Relaxed structures from a DFT study of a regular Si-O bond near the interface of monoclinic HfO2(001) on amorphous SiO2

They can include metastable forms and reference structures, such as a clean host or a free molecule. Learned potentials proposed many of the starting structures, and made any amorphous part.

A reaction's end (H2Hf50O178Si39), relaxed in r2SCAN:
269
Lattice="11.4649 0 0 0.1224 11.5557 0 0 0 26.6217" pbc="T T T"
O 10.495 1.882 0.116
O 0.558 4.114 0.063
O 2.903 8.666 0.123
O 7.958 8.864 0.123
O 3.46 11.342 0.101
O 1.177 6.77 0.209
O 6.161 4.175 0.292
O 2.793 2.32 0.522
O 0.611 9.354 0.532
O 7.473 0.292 0.614
O 9.686 5.334 0.561
Hf 5.704 11.432 0.661
O 5.463 7.029 0.82
Hf 3.545 6.805 1.003
Hf 10.016 9.06 0.991
Hf 0.79 2.275 1.233
Hf 7.764 4.541 1.231
Hf 9.136 0.834 1.41
Hf 4.739 3.215 1.372
Hf 0.157 5.624 1.596
Hf 2.429 10.137 1.572
Hf 6.84 8.035 1.692
O 1.212 0.359 1.792
O 8.325 2.741 1.806
O 3.621 4.908 1.761
O 5.864 9.775 1.89
O 10.661 7.403 2.018
O 5.494 1.489 2.354
O 10.15 10.742 2.412
O 7.775 6.213 2.465
O 0.938 3.818 2.555
O 3.318 8.409 2.595
O 8.637 8.722 2.736
O 10.832 1.797 2.753
O 6.317 4.078 2.817
O 1.73 6.331 2.806
O 3.871 11.015 2.804
O 8.161 0.616 3.289
O 3.579 2.898 3.258
O 10.368 5.175 3.258
O 1.264 9.786 3.29
O 5.94 7.65 3.531
Hf 0.236 0.054 3.669
Hf 7.162 2.353 3.683
Hf 2.652 4.665 3.703
Hf 9.525 7.027 3.724
Hf 4.867 9.408 3.765
Hf 3.997 1.1 4.044
Hf 1.8 7.984 4.143
Hf 8.694 10.361 4.108
Hf 10.886 3.404 4.166
Hf 6.349 5.741 4.174
O 1.959 0.84 4.426
O 8.875 3.095 4.508
O 4.347 5.477 4.456
O 6.681 10.111 4.459
O 11.254 7.616 4.582
O 5.891 1.375 5.04
O 1.338 3.687 5.108
O 8.249 5.989 5.121
O 10.575 10.606 5.066
O 3.674 8.306 5.171
O 11.171 1.523 5.355
O 6.617 3.837 5.383
O 2.083 6.135 5.404
O 8.979 8.455 5.388
O 4.401 10.779 5.37
O 3.626 2.067 5.947
O 1.394 9.034 5.938
O 8.309 11.369 5.939
O 10.522 4.439 5.969
O 5.987 6.633 6.075
Hf 1.617 1.793 6.299
Hf 8.503 4.112 6.345
Hf 6.308 11.044 6.305
Hf 3.953 6.421 6.371
Hf 10.879 8.694 6.361
Hf 9.929 0.475 6.736
Hf 5.347 2.809 6.729
Hf 0.798 5.126 6.782
Hf 7.726 7.423 6.79
Hf 3.135 9.716 6.757
O 9.007 2.301 7.149
O 4.336 4.56 7.083
O 6.742 9.208 7.098
O 2.171 11.51 7.072
O 11.349 6.927 7.248
O 6.24 1.112 7.67
O 1.677 3.416 7.71
O 10.915 10.341 7.672
O 8.608 5.723 7.766
O 4.033 8.024 7.764
O 0.128 1.349 7.969
O 7.045 3.697 7.975
O 2.458 5.992 8.013
O 4.806 10.601 7.968
O 9.382 8.268 8.065
O 2.028 9.372 8.528
O 8.852 0.144 8.556
O 4.36 2.52 8.632
O 11.182 4.778 8.626
O 6.737 7.158 8.676
Hf 7.923 1.942 8.917
Hf 5.713 8.91 8.945
Hf 1.126 11.188 8.907
Hf 3.345 4.287 8.957
Hf 10.27 6.589 9.081
Hf 4.725 0.654 9.342
Hf 0.188 2.955 9.368
Hf 7.158 5.303 9.39
Hf 2.508 7.613 9.428
Hf 9.409 9.899 9.408
O 2.731 0.325 9.731
O 5.131 5.116 9.681
O 7.415 9.629 9.77
O 9.655 2.457 9.909
O 0.55 7.164 9.958
O 11.287 10.237 10.247
O 6.615 0.948 10.269
O 2.047 3.245 10.287
O 9.019 5.47 10.406
O 4.446 7.869 10.357
O 7.355 3.417 10.518
O 0.509 1.11 10.574
O 2.866 5.671 10.586
O 5.167 10.315 10.571
O 9.763 8.026 10.779
O 2.128 8.819 11.117
O 4.348 1.547 11.231
O 11.248 3.913 11.239
O 8.998 10.989 11.227
O 6.775 6.274 11.427
Hf 4.777 6.079 11.493
Hf 9.207 3.695 11.59
Hf 2.352 1.218 11.657
Hf 7.056 10.53 11.67
Hf 10.651 0.17 11.804
Hf 6.106 2.345 11.799
Hf 0.204 8.296 11.763
Hf 3.886 9.45 11.925
Hf 1.545 4.615 11.958
O 5.073 4.143 12.16
Hf 8.466 7.099 12.363
O 7.62 8.845 12.414
O 2.928 11.043 12.378
O 1.519 6.796 12.519
O 9.59 1.702 12.814
O 2.641 2.999 12.807
O 11.271 10.046 12.779
O 7.088 0.753 12.887
O 4.006 7.638 12.997
O 7.606 3.146 13.07
O 9.387 5.005 13.079
O 0.72 0.646 13.166
O 3.346 5.304 13.217
O 10.56 7.121 13.184
O 5.416 10.29 13.188
H 4.992 2.376 13.441
Si 4.066 3.624 13.401
O 0.501 4.771 13.629
Si 2.736 6.785 13.584
Si 8.181 1.737 13.65
Si 10.638 5.608 13.939
O 1.601 9.286 14.136
Si 0.807 10.835 14.141
O 8.082 6.93 14.329
O 4.032 0.829 14.457
H 3.077 0.694 14.631
Si 5.044 11.024 14.594
O 4.15 3.819 14.977
O 2.238 7.022 15.102
O 10.914 10.807 15.104
O 8.144 1.579 15.258
O 1.899 11.419 15.333
O 6.35 11.466 15.411
O 10.45 5.398 15.536
Si 1.421 8.378 15.496
O 4.159 10.004 15.497
O 8.835 9.124 15.589
O 11.298 8.291 15.74
Si 8.166 7.637 15.759
Si 10.324 9.594 15.987
Si 6.867 1.147 16.217
Si 2.852 10.532 16.317
O 5.911 2.44 16.414
Si 4.564 3.345 16.446
O 6.689 7.76 16.378
O 2.069 9.172 16.754
O 8.988 6.869 16.961
O 3.324 2.523 17.081
Si 10.233 5.848 17.075
O 4.793 4.76 17.186
O 10.346 10.041 17.523
O 0.114 6.561 17.643
O 4.519 7.468 17.619
O 3.307 11.442 17.56
O 7.247 0.587 17.686
Si 5.982 8.183 17.752
O 6.166 9.78 17.884
Si 2.937 1.38 18.148
Si 4.145 5.943 18.075
O 9.964 4.654 18.183
O 2.553 5.804 18.151
O 1.385 1.504 18.563
Si 7.001 10.909 18.699
Si 1.17 6.264 18.827
Si 10.043 10.373 19.059
O 6.596 7.614 19.157
O 8.432 10.415 19.301
O 10.632 0.22 19.425
O 3.944 1.567 19.393
O 4.809 5.707 19.525
Si 10.64 4.281 19.643
Si 0.285 1.337 19.745
O 0.588 5.067 19.74
O 1.375 7.584 19.721
O 10.925 2.713 19.849
O 5.985 11.329 19.887
O 10.739 9.224 19.971
Si 6.101 6.441 20.144
O 7.34 5.44 20.349
O 1.797 10.051 20.43
Si 4.766 0.769 20.532
Si 0.741 8.813 20.53
O 9.74 4.742 20.911
O 1.107 0.943 21.109
O 5.675 1.825 21.335
O 3.627 0.017 21.445
Si 2.158 11.215 21.516
Si 8.29 4.948 21.559
O 5.568 6.906 21.615
O 5.191 4.269 22.028
O 7.685 3.529 22.117
O 0.583 8.432 22.101
Si 6.157 3 22.305
Si 5.056 5.763 22.646
O 8.301 6.098 22.733
O 1.719 10.621 22.984
O 3.561 5.923 23.17
Si 0.771 9.345 23.419
O 5.98 2.392 23.806
O 6.013 5.824 23.951
Si 7.421 6.575 24.03
O 10.801 9.833 23.962
O 10.134 0.726 24.339
O 7.173 8.153 24.265
O 11.251 3.01 24.428
O 1.723 4.705 24.365
O 8.302 10.42 24.502
O 3.488 1.438 24.587
Si 3.23 5.201 24.592
O 1.377 8.452 24.62
O 10.728 5.531 24.775
Si 9.827 10.785 24.809
Si 4.782 2.42 24.866
O 4.151 3.897 24.914
Si 0.349 4.385 25.075
Si 11.093 1.638 25.219
Si 7.302 9.413 25.295
O 8.168 6.024 25.369
O 1.118 1.083 25.7
O 5.965 10.2 25.712
O 3.464 6.208 25.776
Si 9.717 6.244 25.808
Si 2.753 1.108 25.994
O 10.156 7.761 26.018
Si 1.403 8.256 26.215
O 5.221 1.84 26.339
O 9.993 10.796 26.429

A reaction's end (H2Hf50O178Si39), relaxed in HSE06:
269
Lattice="11.4649 0 0 0.1224 11.5557 0 0 0 26.6217" pbc="T T T"
O 10.502 1.837 0.111
O 0.531 4.087 0.058
O 2.881 8.651 0.094
O 7.944 8.842 0.108
O 3.457 11.331 0.097
O 1.184 6.743 0.216
O 6.16 4.159 0.315
O 2.785 2.305 0.518
O 9.639 5.303 0.528
O 0.593 9.314 0.515
O 7.46 0.266 0.623
Hf 5.693 11.413 0.681
O 5.458 7.027 0.759
Hf 3.55 6.791 0.951
Hf 10.002 9.022 0.976
Hf 0.788 2.239 1.227
Hf 7.761 4.495 1.255
Hf 9.127 0.797 1.411
Hf 4.729 3.201 1.396
Hf 0.132 5.594 1.589
Hf 2.409 10.106 1.556
Hf 6.824 8.001 1.679
O 1.199 0.322 1.784
O 8.315 2.693 1.82
O 3.62 4.912 1.764
O 5.856 9.74 1.891
O 10.632 7.36 2.009
O 5.473 1.457 2.367
O 10.13 10.698 2.402
O 0.911 3.783 2.547
O 7.746 6.175 2.467
O 3.287 8.363 2.57
O 10.825 1.753 2.743
O 8.619 8.676 2.722
O 6.306 4.026 2.832
O 1.677 6.277 2.828
O 3.858 10.969 2.789
O 3.546 2.861 3.231
O 10.328 5.123 3.232
O 8.146 0.565 3.288
O 1.251 9.745 3.273
O 5.89 7.589 3.493
Hf 0.218 0.008 3.658
Hf 7.149 2.298 3.693
Hf 2.624 4.626 3.699
Hf 9.497 6.976 3.713
Hf 4.839 9.356 3.749
Hf 3.973 1.061 4.034
Hf 1.772 7.939 4.134
Hf 8.669 10.308 4.103
Hf 10.861 3.36 4.161
Hf 6.318 5.697 4.18
O 1.939 0.797 4.414
O 8.859 3.046 4.513
O 4.324 5.397 4.484
O 6.658 10.037 4.462
O 11.229 7.566 4.569
O 5.865 1.325 5.039
O 10.548 10.563 5.049
O 1.309 3.646 5.105
O 8.22 5.94 5.12
O 3.646 8.259 5.161
O 11.158 1.475 5.34
O 6.609 3.787 5.391
O 2.071 6.084 5.418
O 8.957 8.393 5.374
O 4.382 10.729 5.352
O 3.599 2.054 5.904
O 1.367 8.978 5.922
O 8.284 11.307 5.927
O 10.502 4.391 5.96
O 5.96 6.601 6.053
Hf 1.598 1.746 6.287
Hf 8.486 4.064 6.35
Hf 10.857 8.628 6.344
Hf 6.286 10.969 6.298
Hf 3.932 6.365 6.379
Hf 9.907 0.427 6.715
Hf 5.321 2.76 6.721
Hf 3.11 9.663 6.747
Hf 0.777 5.073 6.792
Hf 7.704 7.356 6.794
O 2.14 11.453 7.043
O 8.974 2.243 7.136
O 4.37 4.541 7.145
O 6.719 9.131 7.105
O 11.319 6.863 7.238
O 10.881 10.285 7.646
O 6.21 1.057 7.661
O 1.653 3.361 7.716
O 8.574 5.662 7.772
O 4.003 7.965 7.769
O 4.789 10.525 7.934
O 0.107 1.296 7.952
O 7.025 3.631 7.996
O 2.453 5.922 8.042
O 9.358 8.199 8.034
O 8.83 0.088 8.52
O 4.283 2.438 8.54
O 2.013 9.308 8.509
O 11.159 4.714 8.62
O 6.67 7.041 8.681
Hf 7.914 1.878 8.904
Hf 5.671 8.813 8.942
Hf 1.092 11.119 8.876
Hf 3.326 4.213 8.976
Hf 10.235 6.518 9.069
Hf 4.705 0.603 9.288
Hf 0.162 2.9 9.377
Hf 7.103 5.212 9.438
Hf 9.382 9.838 9.36
Hf 2.494 7.56 9.456
O 2.709 0.265 9.667
O 7.395 9.544 9.729
O 9.64 2.445 9.872
O 5.098 4.899 9.864
O 0.531 7.108 9.923
O 11.26 10.14 10.203
O 6.59 0.85 10.256
O 2.022 3.187 10.308
O 8.965 5.383 10.397
O 4.429 7.743 10.392
O 7.34 3.297 10.534
O 5.142 10.234 10.514
O 0.469 0.998 10.55
O 2.836 5.606 10.637
O 9.697 7.92 10.729
O 4.321 1.627 11.069
O 2.115 8.837 11.109
O 8.974 10.956 11.138
O 11.254 3.875 11.256
Hf 2.324 1.214 11.529
O 6.717 6.124 11.518
Hf 9.219 3.631 11.589
Hf 4.713 5.927 11.628
Hf 7.065 10.464 11.603
Hf 0.119 8.255 11.71
Hf 6.132 2.205 11.797
Hf 10.759 11.538 11.834
Hf 3.857 9.468 11.9
Hf 1.555 4.597 12.033
O 3.025 11.143 12.342
Hf 8.413 7.038 12.387
O 7.524 8.764 12.375
O 5.012 3.862 12.492
O 1.464 6.872 12.571
O 11.019 9.841 12.709
O 9.638 1.653 12.799
O 2.543 2.895 12.849
O 7.207 0.676 12.879
O 7.618 3.074 13.043
O 4.006 7.707 12.999
O 9.347 4.953 13.085
O 5.459 10.512 13.085
O 0.696 0.651 13.155
O 10.486 7.078 13.173
O 3.287 5.389 13.272
Si 3.998 3.112 13.545
O 4.78 1.604 13.6
Si 8.251 1.707 13.647
Si 2.717 6.881 13.589
O 0.468 4.784 13.654
Si 10.583 5.591 13.935
Si 5.035 0.057 14.234
O 1.603 9.814 14.266
O 8.079 6.937 14.367
Si 0.827 11.273 14.466
O 3.901 3.52 15.058
O 2.3 7.399 15.065
O 10.785 11.015 15.057
O 3.925 11.056 15.073
O 8.2 1.681 15.269
O 6.137 0.254 15.385
O 10.403 5.399 15.534
Si 1.616 8.793 15.537
O 8.967 9.108 15.574
O 1.511 0.386 15.723
Si 8.23 7.662 15.78
H 0.616 3.394 15.876
O 11.537 8.647 15.964
Si 10.357 9.773 16.017
Si 6.892 1.388 16.235
Si 2.904 11.115 16.304
O 6.004 2.741 16.438
H 0.641 2.86 16.394
O 6.771 7.858 16.422
Si 4.609 3.581 16.494
O 2.467 9.585 16.676
O 4.775 5.155 16.789
O 9.028 6.887 16.99
Si 10.256 5.847 17.078
O 3.539 2.957 17.515
O 10.248 10.332 17.511
O 3.412 0.312 17.571
O 0.155 6.56 17.573
O 7.207 0.776 17.695
O 4.577 7.707 17.662
Si 6.086 8.315 17.792
Si 4.201 6.149 17.936
O 6.32 9.901 17.882
O 2.623 5.996 18.128
O 10.018 4.681 18.221
Si 3.083 1.683 18.376
O 1.511 1.7 18.705
Si 7.038 11.084 18.717
Si 1.203 6.369 18.777
Si 10.071 10.591 19.079
O 6.657 7.693 19.189
O 4.973 5.665 19.267
O 8.474 10.694 19.372
O 10.744 0.38 19.46
O 1.334 7.721 19.631
O 3.984 1.724 19.697
Si 10.715 4.381 19.687
O 0.654 5.186 19.728
Si 0.393 1.469 19.859
O 10.755 9.39 19.927
O 5.962 11.393 19.878
O 11.032 2.837 19.993
Si 6.142 6.434 20.06
O 7.379 5.451 20.325
Si 0.734 8.921 20.5
O 1.826 10.127 20.46
Si 4.828 0.787 20.693
O 9.793 4.86 20.929
O 1.193 1.002 21.209
O 5.837 1.721 21.522
O 5.468 6.831 21.488
Si 8.328 5.014 21.555
Si 2.206 11.238 21.591
O 3.81 11.545 21.559
O 5.23 4.203 21.995
O 0.558 8.48 22.053
O 7.752 3.597 22.153
Si 6.251 3.007 22.38
Si 5.037 5.708 22.57
O 8.296 6.194 22.688
O 1.724 10.606 23.025
O 3.544 5.832 23.109
Si 0.754 9.333 23.411
O 6.062 2.481 23.909
O 6.004 5.846 23.857
Si 7.399 6.614 23.987
O 10.783 9.814 23.951
O 10.141 0.699 24.337
O 7.123 8.176 24.252
O 11.241 2.983 24.424
O 1.71 4.677 24.366
O 8.289 10.413 24.496
O 3.534 1.437 24.594
Si 3.219 5.177 24.563
O 1.339 8.41 24.6
O 10.714 5.498 24.763
Si 9.815 10.765 24.803
Si 4.81 2.437 24.906
O 4.143 3.894 24.934
Si 0.335 4.357 25.07
Si 11.1 1.611 25.214
O 8.152 6.034 25.302
Si 7.282 9.418 25.295
O 1.136 1.079 25.682
O 3.447 6.221 25.714
O 5.953 10.204 25.717
Si 9.689 6.215 25.779
Si 2.771 1.101 25.987
O 10.149 7.719 26.015
Si 1.384 8.221 26.198
O 5.212 1.836 26.376
O 9.977 10.763 26.42

A reaction's end (H2Hf50O178Si39), relaxed in HSE06:
269
Lattice="11.4649 0 0 0.1224 11.5557 0 0 0 26.6217" pbc="T T T"
O 10.506 1.878 0.125
O 0.557 4.117 0.069
O 2.903 8.672 0.126
O 7.965 8.861 0.116
O 3.469 11.351 0.11
O 1.19 6.778 0.223
O 6.176 4.168 0.309
O 2.802 2.328 0.529
O 0.616 9.354 0.537
O 7.482 0.301 0.618
O 9.678 5.337 0.554
Hf 5.72 11.436 0.652
O 5.463 7.042 0.819
Hf 3.548 6.812 0.999
Hf 10.023 9.06 0.989
Hf 0.8 2.277 1.238
Hf 7.771 4.538 1.248
Hf 9.141 0.839 1.42
Hf 4.744 3.22 1.384
Hf 0.154 5.63 1.599
Hf 2.432 10.141 1.578
Hf 6.84 8.042 1.69
O 1.22 0.363 1.802
O 8.333 2.74 1.822
O 3.634 4.92 1.775
O 5.865 9.782 1.891
O 10.66 7.404 2.024
O 5.494 1.495 2.36
O 10.149 10.745 2.417
O 7.772 6.218 2.468
O 0.934 3.825 2.558
O 3.312 8.413 2.598
O 8.64 8.723 2.733
O 10.844 1.797 2.756
O 6.329 4.077 2.828
O 1.726 6.328 2.813
O 3.87 11.012 2.816
O 8.165 0.616 3.292
O 3.577 2.899 3.255
O 10.364 5.175 3.253
O 1.265 9.789 3.29
O 5.937 7.652 3.523
Hf 0.239 0.053 3.671
Hf 7.166 2.35 3.689
Hf 2.654 4.666 3.702
Hf 9.525 7.026 3.724
Hf 4.867 9.408 3.764
Hf 3.994 1.102 4.049
Hf 1.796 7.984 4.146
Hf 8.692 10.36 4.113
Hf 10.885 3.405 4.17
Hf 6.346 5.745 4.179
O 1.96 0.843 4.434
O 8.877 3.095 4.516
O 4.348 5.475 4.467
O 6.682 10.109 4.465
O 11.253 7.619 4.587
O 5.887 1.379 5.044
O 1.333 3.692 5.111
O 8.244 5.995 5.123
O 10.572 10.612 5.069
O 3.669 8.312 5.172
O 11.177 1.524 5.356
O 6.624 3.837 5.386
O 2.089 6.136 5.405
O 8.984 8.455 5.387
O 4.408 10.778 5.373
O 3.627 2.074 5.943
O 1.395 9.037 5.936
O 8.311 11.371 5.937
O 10.522 4.445 5.963
O 5.987 6.642 6.069
Hf 1.621 1.798 6.298
Hf 8.506 4.116 6.344
Hf 6.311 11.048 6.304
Hf 3.955 6.426 6.369
Hf 10.882 8.698 6.36
Hf 9.929 0.481 6.739
Hf 5.347 2.816 6.732
Hf 0.797 5.132 6.784
Hf 7.725 7.429 6.792
Hf 3.134 9.722 6.759
O 4.34 4.567 7.09
O 6.743 9.213 7.103
O 2.171 11.515 7.076
O 9.008 2.304 7.152
O 11.349 6.931 7.252
O 6.236 1.118 7.671
O 1.673 3.422 7.711
O 10.911 10.346 7.674
O 8.601 5.729 7.765
O 4.028 8.03 7.764
O 0.133 1.35 7.969
O 7.051 3.697 7.975
O 2.462 5.993 8.011
O 4.811 10.602 7.967
O 9.386 8.27 8.063
O 2.029 9.377 8.526
O 8.853 0.147 8.554
O 4.357 2.523 8.624
O 11.182 4.78 8.618
O 6.732 7.159 8.669
Hf 7.923 1.943 8.913
Hf 5.713 8.912 8.941
Hf 1.126 11.19 8.905
Hf 3.345 4.288 8.954
Hf 10.27 6.588 9.076
Hf 4.722 0.658 9.341
Hf 0.184 2.958 9.368
Hf 7.155 5.305 9.391
Hf 2.503 7.614 9.427
Hf 9.406 9.902 9.41
O 2.729 0.336 9.728
O 5.131 5.112 9.688
O 7.414 9.634 9.77
O 9.654 2.463 9.907
O 0.548 7.163 9.96
O 11.282 10.247 10.248
O 6.608 0.959 10.267
O 2.041 3.258 10.285
O 9.015 5.469 10.395
O 4.441 7.875 10.355
O 7.36 3.419 10.514
O 0.51 1.113 10.576
O 2.87 5.676 10.584
O 5.169 10.316 10.568
O 9.766 8.024 10.777
O 2.127 8.811 11.112
O 4.347 1.56 11.221
O 11.246 3.92 11.229
O 8.999 10.986 11.225
O 6.775 6.277 11.42
Hf 4.777 6.082 11.489
Hf 9.21 3.698 11.582
Hf 2.357 1.222 11.652
Hf 7.058 10.533 11.666
Hf 10.655 0.165 11.806
Hf 6.105 2.354 11.796
Hf 0.202 8.294 11.759
Hf 3.884 9.452 11.918
Hf 1.544 4.622 11.955
O 5.075 4.152 12.173
Hf 8.46 7.104 12.37
O 7.61 8.847 12.411
O 2.919 11.04 12.356
O 1.516 6.798 12.525
O 9.587 1.699 12.809
O 2.639 3.008 12.8
O 11.279 10.043 12.78
O 7.086 0.762 12.878
O 4.004 7.636 12.985
O 7.612 3.146 13.058
O 9.377 5.016 13.067
O 0.716 0.639 13.166
O 3.34 5.306 13.216
O 10.554 7.121 13.183
O 5.409 10.299 13.184
H 4.984 2.374 13.439
Si 4.061 3.627 13.399
Si 8.18 1.74 13.642
O 0.488 4.773 13.616
Si 2.737 6.788 13.58
Si 10.628 5.607 13.931
O 1.61 9.296 14.14
Si 0.806 10.831 14.14
O 8.075 6.932 14.333
O 4.009 0.832 14.426
H 3.063 0.689 14.628
Si 5.035 11.043 14.582
O 4.151 3.819 14.974
O 2.256 7.037 15.098
O 10.918 10.792 15.108
O 8.138 1.59 15.249
O 1.893 11.428 15.329
O 6.335 11.499 15.399
O 10.445 5.381 15.525
Si 1.44 8.39 15.496
O 4.159 10.033 15.499
O 8.857 9.1 15.604
Si 8.172 7.622 15.768
O 11.322 8.288 15.754
Si 10.34 9.581 15.998
Si 6.863 1.166 16.212
Si 2.849 10.551 16.314
O 5.917 2.464 16.417
Si 4.568 3.362 16.445
O 6.703 7.761 16.397
O 2.085 9.185 16.751
O 8.987 6.834 16.958
O 3.339 2.539 17.093
Si 10.232 5.816 17.067
O 4.785 4.783 17.172
O 10.354 10.029 17.532
O 0.109 6.526 17.638
O 4.529 7.477 17.632
O 3.291 11.464 17.556
O 7.239 0.594 17.675
Si 5.994 8.185 17.766
O 6.181 9.779 17.902
Si 4.145 5.955 18.077
Si 2.939 1.397 18.153
O 9.97 4.621 18.174
O 2.554 5.822 18.164
O 1.392 1.535 18.572
Si 7.008 10.923 18.698
Si 1.159 6.253 18.829
Si 10.05 10.383 19.061
O 6.6 7.611 19.169
O 8.442 10.443 19.298
O 10.649 0.225 19.406
O 3.945 1.565 19.399
O 4.812 5.701 19.518
Si 10.638 4.267 19.64
Si 0.294 1.338 19.748
O 0.585 5.05 19.736
O 1.334 7.572 19.725
O 10.925 2.705 19.87
O 5.996 11.345 19.885
O 10.733 9.243 19.99
Si 6.098 6.434 20.144
O 7.329 5.428 20.345
O 1.802 10.027 20.437
Si 4.768 0.768 20.535
Si 0.729 8.807 20.541
O 9.731 4.738 20.895
O 1.116 0.923 21.103
O 5.665 1.823 21.347
O 3.632 0.002 21.435
Si 8.285 4.942 21.549
Si 2.166 11.196 21.512
O 5.558 6.901 21.608
O 5.199 4.269 22.039
O 7.685 3.525 22.114
O 0.575 8.427 22.11
Si 6.159 2.998 22.31
Si 5.058 5.763 22.648
O 8.299 6.1 22.711
O 1.728 10.609 22.98
O 3.564 5.917 23.174
Si 0.775 9.343 23.422
O 5.985 2.39 23.81
O 6.02 5.846 23.944
Si 7.431 6.589 24.009
O 10.811 9.841 23.965
O 10.15 0.728 24.35
O 7.19 8.165 24.25
O 11.253 3.012 24.439
O 1.733 4.69 24.373
O 8.314 10.425 24.499
O 3.494 1.442 24.596
Si 3.237 5.195 24.594
O 1.378 8.457 24.628
O 10.746 5.534 24.78
Si 9.836 10.789 24.811
Si 4.788 2.422 24.87
O 4.163 3.898 24.914
Si 0.357 4.384 25.081
Si 11.104 1.642 25.23
O 8.187 6.037 25.338
Si 7.315 9.416 25.288
O 1.131 1.102 25.715
O 5.982 10.203 25.709
O 3.462 6.199 25.779
Si 9.724 6.245 25.802
Si 2.768 1.118 26.005
O 10.17 7.755 26.029
Si 1.406 8.259 26.22
O 5.219 1.843 26.343
O 9.996 10.793 26.429
